Relaxed surfaces of La2GaN (Cmcm)

Miller indices refer to the conventional cell with roughly a = 3.7 Å, b = 19.2 Å, c = 5.1 Å. A slab's termination, or an adsorbate's site, needn't be the most stable one. Unless it was free, the lattice is the bulk crystal's, which may come from another functional.

A (150) slab (8 Ga, 16 La and 8 N atoms), relaxed in r2SCAN with the first 16 atoms held:
32
Lattice="5.0402 0 0 0 13.4619 0 0 0 24.8227" pbc="T T F"
Ga 1.26 3.257 10.509
La 1.26 11.794 10.947
La 3.78 1.11 11.029
N 1.26 9.153 10.997
La 1.26 6.575 11.105
N 3.78 11.993 11.137
La 3.78 9.353 11.186
Ga 3.78 4.428 11.624
Ga 1.26 0.695 13.198
La 1.26 9.233 13.637
N 1.26 6.592 13.686
La 3.78 12.01 13.718
La 1.26 4.013 13.794
N 3.78 9.432 13.826
La 3.78 6.791 13.875
Ga 3.78 1.866 14.314
La 1.26 1.066 8.073
Ga 1.26 5.414 8.124
La 3.78 12.064 8.407
N 3.78 1.033 8.535
La 3.78 3.698 8.454
La 1.26 8.972 8.643
N 1.26 12.263 8.574
Ga 3.78 6.827 9.05
Ga 1.26 11.758 15.772
N 3.78 6.322 16.249
La 3.78 9.613 16.18
N 1.26 4.091 16.288
La 1.26 1.425 16.369
La 1.26 6.521 16.415
Ga 3.78 13.171 16.699
La 3.78 4.057 16.75

A (130) slab (8 Ga, 16 La and 8 N atoms), relaxed in r2SCAN with the first 12 atoms held:
32
Lattice="5.0402 0 0 0 11.2272 0 0 0 28.3215" pbc="T T F"
N 1.26 2.375 12.311
La 3.78 2.614 12.448
La 1.26 11.125 13.034
Ga 1.26 7.761 13.25
Ga 3.78 9.165 14.053
La 3.78 5.801 14.269
La 1.26 3.084 14.855
N 3.78 3.323 14.992
N 1.26 0.532 15.536
La 3.78 0.771 15.672
La 1.26 9.282 16.258
Ga 1.26 5.918 16.475
La 3.78 9.272 7.926
La 1.26 6.75 8.406
N 3.78 7.053 8.735
La 3.78 4.551 9.223
N 1.26 4.421 9.311
Ga 1.26 9.734 9.783
La 1.26 1.893 9.904
Ga 3.78 11.099 10.551
La 3.78 7.726 11.143
La 1.26 4.997 11.726
N 3.78 5.123 11.654
Ga 3.78 7.269 17.315
La 3.78 3.964 17.431
N 3.78 0.79 18.045
La 1.26 1.095 18.242
N 1.26 9.892 18.7
Ga 1.26 4.377 19.137
La 3.78 9.989 19.131
La 1.26 7.424 19.391
Ga 3.78 5.83 19.911

A (001) slab (6 Ga, 12 La and 6 N atoms), relaxed in r2SCAN:
24
Lattice="3.714 0 0 -1.857 9.7475 0 0 0 28.2406" pbc="T T F"
La 1.857 4.337 7.711
N 0 5.931 7.869
La 1.857 7.953 7.995
Ga 1.857 0.785 8.075
N 1.857 4.144 10.072
La 0 2.23 10.314
La 0 5.856 10.382
Ga 0 9.112 10.452
Ga 1.857 0.869 12.666
La 1.857 4.133 12.816
N 0 6.009 12.936
La 1.857 7.81 13.011
La 0 1.938 15.23
N 1.857 3.739 15.305
La 0 5.615 15.425
Ga 0 8.878 15.575
Ga 1.857 0.635 17.788
La 1.857 3.891 17.858
La 1.857 7.518 17.926
N 0 5.604 18.169
La 0 1.795 20.246
Ga 0 8.963 20.166
N 1.857 3.817 20.372
La 0 5.41 20.53

A (110) slab (6 Ga, 12 La and 6 N atoms), relaxed in r2SCAN:
24
Lattice="5.0402 0 0 0 9.9228 0 0 0 25.8348" pbc="T T F"
La 1.26 2.268 8.076
La 1.26 6.164 8.246
N 3.78 6.238 8.842
Ga 3.78 1.003 9.405
N 1.26 4.016 9.601
Ga 1.26 9.377 9.554
La 3.78 4.261 10.025
La 3.78 7.889 10.537
La 1.26 1.943 11.641
La 1.26 5.607 12.123
N 3.78 5.708 12.21
Ga 1.26 8.812 12.645
Ga 3.78 0.416 13.19
N 1.26 3.52 13.625
La 3.78 3.621 13.712
La 3.78 7.285 14.194
La 1.26 1.338 15.298
La 1.26 4.967 15.81
N 3.78 5.212 16.234
Ga 3.78 9.774 16.281
Ga 1.26 8.225 16.43
N 1.26 2.99 16.993
La 3.78 3.064 17.589
La 3.78 6.96 17.758

A (130) slab (16 Ga, 32 La and 16 N atoms), relaxed in r2SCAN:
64
Lattice="5.0402 0 0 0 22.4544 0 0 0 29.3402" pbc="T T F"
Ga 1.26 12.889 8.451
La 3.78 11.217 8.877
La 3.78 0.117 8.993
Ga 3.78 14.305 9.2
La 1.26 20.001 9.194
La 1.26 8.669 9.339
N 3.78 20.294 9.583
N 3.78 8.825 9.771
La 3.78 17.692 10.096
La 3.78 6.432 10.237
N 1.26 6.528 10.321
N 1.26 17.985 10.284
Ga 1.26 0.382 10.838
La 1.26 3.699 10.929
La 1.26 14.869 10.876
Ga 1.26 11.516 11.011
Ga 3.78 12.822 11.646
Ga 3.78 1.678 11.726
La 3.78 20.777 12.101
La 3.78 9.558 12.181
N 3.78 18.227 12.566
N 3.78 7.001 12.685
La 1.26 18.034 12.676
La 1.26 6.837 12.757
N 1.26 4.203 13.256
N 1.26 15.438 13.393
La 3.78 15.655 13.395
La 3.78 4.449 13.453
La 1.26 1.739 13.979
La 1.26 12.965 14.023
Ga 1.26 20.845 14.193
Ga 1.26 9.621 14.338
Ga 3.78 22.218 15.002
Ga 3.78 10.993 15.148
La 3.78 18.873 15.317
La 3.78 7.645 15.362
La 1.26 4.935 15.887
La 1.26 16.183 15.945
N 3.78 16.401 15.947
N 3.78 5.181 16.084
La 3.78 2.547 16.583
N 1.26 2.383 16.655
La 3.78 13.805 16.665
N 1.26 13.611 16.774
La 1.26 11.061 17.24
La 1.26 22.281 17.159
Ga 1.26 7.706 17.614
Ga 1.26 19.017 17.694
Ga 3.78 20.323 18.329
La 3.78 5.685 18.411
Ga 3.78 9.002 18.502
La 3.78 16.969 18.465
N 3.78 2.856 19.019
La 1.26 2.952 19.103
N 3.78 13.854 19.056
La 1.26 14.146 19.244
N 1.26 0.56 19.569
N 1.26 11.545 19.758
La 3.78 0.716 20.002
La 3.78 11.838 20.146
Ga 1.26 17.534 20.14
La 1.26 9.268 20.347
La 1.26 20.621 20.463
Ga 3.78 18.95 20.889
